Relaxed surfaces of Ba2ZrO4 (I4/mmm)

Miller indices refer to the conventional cell with roughly a = 4.2 Å, c = 13.6 Å. A slab's termination, or an adsorbate's site, needn't be the most stable one. Unless it was free, the lattice is the bulk crystal's, which may come from another functional.

A (001) slab with H2O added as an adsorbate (Ba8H2O17Zr4), relaxed in r2SCAN+rVV10 with the first 18 atoms held:
31
Lattice="4.1809 4.1809 0 -4.1809 4.1809 0 0 0 26.7477" pbc="T T F"
O 0 0 6.677
O 0 4.181 6.677
Ba -2.09 2.09 6.794
Ba 2.09 2.09 6.794
Zr 0 0 8.742
O 0 2.09 8.745
O -2.09 4.181 8.745
Zr 0 4.181 8.742
O 2.09 4.181 8.745
O 0 6.271 8.745
Ba -2.09 2.09 10.757
Ba 2.09 2.09 10.757
O 0 0 10.886
O 0 4.181 10.886
O -2.09 2.09 13.362
O 2.09 2.09 13.362
Ba 0 0 13.49
Ba 0 4.181 13.49
Zr -2.065 2.097 15.486
O 0.007 2.11 15.53
Zr 2.079 2.097 15.487
O -2.094 4.19 15.491
O 2.107 4.19 15.491
O 0.007 6.273 15.453
Ba 0.015 4.366 17.49
Ba 0.014 8.208 17.489
O -1.984 6.29 17.573
O 2.011 6.289 17.573
H -0.83 2.108 18.592
H 0.861 2.108 18.594
O 0.015 2.107 19.151

A (001) slab with H2O added as an adsorbate (Ba8H2O17Zr4), relaxed in r2SCAN+rVV10 with the first 18 atoms held:
31
Lattice="4.1809 4.1809 0 -4.1809 4.1809 0 0 0 26.7477" pbc="T T F"
O 0 0 6.677
O 0 4.181 6.677
Ba -2.09 2.09 6.794
Ba 2.09 2.09 6.794
Zr 0 0 8.742
O 0 2.09 8.745
O -2.09 4.181 8.745
Zr 0 4.181 8.742
O 2.09 4.181 8.745
O 0 6.271 8.745
Ba -2.09 2.09 10.757
Ba 2.09 2.09 10.757
O 0 0 10.886
O 0 4.181 10.886
O -2.09 2.09 13.362
O 2.09 2.09 13.362
Ba 0 0 13.49
Ba 0 4.181 13.49
O 0.012 2.089 15.338
Zr 2.056 2.09 15.407
Zr -2.079 2.091 15.541
O -2.092 4.197 15.508
O 2.086 4.165 15.508
O -0.029 6.272 15.641
O -1.797 2.09 17.523
O 1.711 2.089 17.617
Ba -0.038 4.191 17.577
Ba 4.142 4.171 17.576
H -1.823 6.27 18.386
O -0.494 6.272 19.24
H -0.53 6.272 20.198
